Relaxed structures: Fm-3m TbAs(100) on Pnnm CuSe2(101)

9 cells of TbAs(100) on 4 of CuSe2(101), with [01-1] along [010]; the film is strained by +1.1% and +0.3% in the plane and +0.0% along its normal. The learned potential PET-MAD placed the film on the substrate, for up to three pairs of terminations. DFT then relaxed up to 6 Å on each side of the interface, with the rest of the substrate held and the rest of the film rigid, and the same atoms of each slab alone.

The interface (36 As, 32 Cu, 64 Se and 36 Tb atoms), relaxed in r2SCAN+rVV10:
168
Lattice="12.3906 0 0 0 12.4942 0 0 0 35.84" pbc="T T F"
Se 0.744 2.771 7.127
Se 6.939 2.771 7.127
Se 2.354 5.896 7.131
Se 8.549 5.896 7.131
Se 0.744 9.018 7.127
Se 6.939 9.018 7.127
Se 2.354 12.143 7.131
Se 8.549 12.143 7.131
Cu 0.123 0.475 7.899
Cu 6.319 0.475 7.899
Cu 2.972 3.603 7.904
Cu 9.168 3.603 7.904
Cu 0.123 6.722 7.899
Cu 6.319 6.722 7.899
Cu 2.972 9.85 7.904
Cu 9.168 9.85 7.904
Se 3.843 1.189 8.134
Se 10.038 1.189 8.134
Se 5.45 4.31 8.131
Se 11.645 4.31 8.131
Se 3.843 7.436 8.134
Se 10.038 7.436 8.134
Se 5.45 10.557 8.131
Se 11.645 10.557 8.131
Se 0.748 0.565 10.267
Se 6.943 0.565 10.267
Se 2.347 3.689 10.269
Se 8.543 3.689 10.269
Se 0.748 6.812 10.267
Se 6.943 6.812 10.267
Se 2.347 9.936 10.269
Se 8.543 9.936 10.269
Cu 3.143 1.328 10.671
Cu 9.338 1.328 10.671
Cu 6.147 4.447 10.664
Cu 12.343 4.447 10.664
Cu 3.143 7.575 10.671
Cu 9.338 7.575 10.671
Cu 6.147 10.694 10.664
Cu 12.343 10.694 10.664
Se 5.467 2.075 11.287
Se 11.663 2.075 11.287
Se 3.826 5.199 11.287
Se 10.022 5.199 11.287
Se 5.467 8.322 11.287
Se 11.663 8.322 11.287
Se 3.826 11.446 11.287
Se 10.022 11.446 11.287
Se 0.717 4.633 13.141
Se 6.911 4.635 13.134
Se 2.366 1.397 13.176
Se 8.588 1.506 13.169
Se 8.6 7.717 13.218
Se 2.358 7.795 13.186
Se 6.854 10.843 13.174
Se 0.742 10.8 13.373
Cu 12.383 8.42 13.648
Cu 3.086 11.54 13.65
Cu 9.239 11.631 13.732
Cu 0.024 2.239 13.77
Cu 6.251 2.261 13.755
Cu 3.037 5.38 13.821
Cu 9.26 5.352 13.843
Cu 6.183 8.515 13.819
Se 3.826 2.936 14.188
Se 5.469 6.134 14.198
Se 10.082 9.264 14.184
Se 5.394 12.404 14.179
Se 10.021 2.981 14.321
Se 11.681 6.136 14.259
Se 3.748 9.302 14.273
Se 11.66 12.354 14.352
Se 8.585 11.7 16.137
Se 6.931 2.319 16.247
Se 0.771 2.498 16.17
Se 8.529 5.457 16.324
Se 2.37 5.584 16.282
Se 6.769 8.643 16.339
Cu 9.073 9.364 16.448
Cu 3.09 3.188 16.497
Cu 6.325 12.466 16.461
Cu 6.215 6.15 16.62
Cu 12.294 0.248 16.685
Cu 9.418 2.955 16.696
Cu 12.287 6.189 16.651
Se 4.022 7.171 17.012
Se 0.858 8.373 17.023
Se 2.057 11.707 17.04
Se 5.278 10.378 17.079
Se 5.338 3.864 17.177
Se 9.901 7.212 17.161
Se 11.738 4.009 17.522
Se 10.12 0.74 17.726
Se 3.765 0.809 17.704
Cu 3.039 9.389 17.699
Se 11.62 10.135 17.664
Tb 0.898 11.626 19.814
As 2.908 1.329 19.948
As 7.038 1.275 19.949
Tb 0.846 3.473 19.942
Tb 0.931 7.468 19.925
Tb 5.001 7.483 19.932
Tb 5.092 11.603 19.895
As 11.283 1.295 20.035
Tb 9.149 3.341 19.96
Tb 5.06 3.406 20.045
As 2.94 5.413 19.988
As 7.084 5.43 19.971
As 11.161 5.481 20.047
Tb 9.04 7.457 19.98
As 7.117 9.567 19.997
As 11.131 9.583 19.974
Tb 9.04 11.728 19.98
As 2.954 9.575 20.087
Tb 7.079 1.259 22.849
As 0.901 11.685 22.83
Tb 2.976 1.234 22.911
Tb 11.214 1.255 22.871
As 0.907 3.317 22.855
As 5.018 3.341 22.904
As 9.149 3.342 22.859
Tb 2.956 5.433 22.864
Tb 7.085 5.436 22.865
Tb 11.219 5.43 22.874
As 0.877 7.522 22.865
As 5.018 7.502 22.872
As 9.181 7.531 22.882
Tb 2.957 9.592 22.876
Tb 7.083 9.588 22.859
Tb 11.239 9.608 22.922
As 5.022 11.671 22.862
As 9.164 11.671 22.869
As 2.963 1.261 25.756
As 7.093 1.261 25.756
As 11.223 1.261 25.756
Tb 0.9 3.344 25.785
Tb 5.03 3.344 25.785
Tb 9.161 3.344 25.785
As 2.963 5.426 25.756
As 7.093 5.426 25.756
As 11.223 5.426 25.756
Tb 0.9 7.509 25.785
Tb 5.03 7.509 25.785
Tb 9.161 7.509 25.785
As 2.963 9.591 25.756
As 7.093 9.591 25.756
As 11.223 9.591 25.756
Tb 0.9 11.674 25.785
Tb 5.03 11.674 25.785
Tb 9.161 11.674 25.785
Tb 2.962 1.264 28.572
Tb 7.093 1.264 28.572
Tb 11.223 1.264 28.572
Tb 2.962 5.429 28.572
Tb 7.093 5.429 28.572
Tb 11.223 5.429 28.572
Tb 2.962 9.594 28.572
Tb 7.093 9.594 28.572
Tb 11.223 9.594 28.572
As 0.9 3.345 28.71
As 5.03 3.345 28.71
As 9.16 3.345 28.71
As 0.9 7.51 28.71
As 5.03 7.51 28.71
As 9.16 7.51 28.71
As 0.9 11.675 28.71
As 5.03 11.675 28.71
As 9.16 11.675 28.71

The strained slab of Fm-3m TbAs(100) alone (36 As and 36 Tb atoms), relaxed in r2SCAN+rVV10:
72
Lattice="12.3906 0 0 0 12.4942 0 0 0 22.4" pbc="T T F"
As 2.893 1.306 6.813
As 7.023 1.306 6.813
As 11.153 1.306 6.813
As 2.893 5.471 6.813
As 7.023 5.471 6.813
As 11.153 5.471 6.813
As 2.893 9.635 6.813
As 7.023 9.635 6.813
As 11.153 9.635 6.813
Tb 0.826 3.39 6.956
Tb 4.956 3.39 6.956
Tb 9.086 3.39 6.956
Tb 0.826 7.554 6.956
Tb 4.956 7.554 6.956
Tb 9.086 7.554 6.956
Tb 0.826 11.719 6.956
Tb 4.956 11.719 6.956
Tb 9.086 11.719 6.956
Tb 2.893 1.304 9.736
Tb 7.023 1.304 9.736
Tb 11.154 1.304 9.736
Tb 2.893 5.469 9.736
Tb 7.023 5.469 9.736
Tb 11.154 5.469 9.736
Tb 2.893 9.634 9.736
Tb 7.023 9.634 9.736
Tb 11.154 9.634 9.736
As 0.827 3.387 9.774
As 4.957 3.387 9.774
As 9.087 3.387 9.774
As 0.827 7.552 9.774
As 4.957 7.552 9.774
As 9.087 7.552 9.774
As 0.827 11.717 9.774
As 4.957 11.717 9.774
As 9.087 11.717 9.774
As 2.893 1.302 12.633
As 7.023 1.302 12.633
As 11.154 1.302 12.633
As 2.893 5.467 12.633
As 7.023 5.467 12.633
As 11.154 5.467 12.633
As 2.893 9.631 12.633
As 7.023 9.631 12.633
As 11.154 9.631 12.633
Tb 0.831 3.385 12.662
Tb 4.961 3.385 12.662
Tb 9.091 3.385 12.662
Tb 0.831 7.549 12.662
Tb 4.961 7.549 12.662
Tb 9.091 7.549 12.662
Tb 0.831 11.714 12.662
Tb 4.961 11.714 12.662
Tb 9.091 11.714 12.662
Tb 2.893 1.304 15.448
Tb 7.023 1.304 15.448
Tb 11.153 1.304 15.448
Tb 2.893 5.469 15.448
Tb 7.023 5.469 15.448
Tb 11.153 5.469 15.448
Tb 2.893 9.634 15.448
Tb 7.023 9.634 15.448
Tb 11.153 9.634 15.448
As 0.83 3.386 15.587
As 4.96 3.386 15.587
As 9.091 3.386 15.587
As 0.83 7.55 15.587
As 4.96 7.55 15.587
As 9.091 7.55 15.587
As 0.83 11.715 15.587
As 4.96 11.715 15.587
As 9.091 11.715 15.587
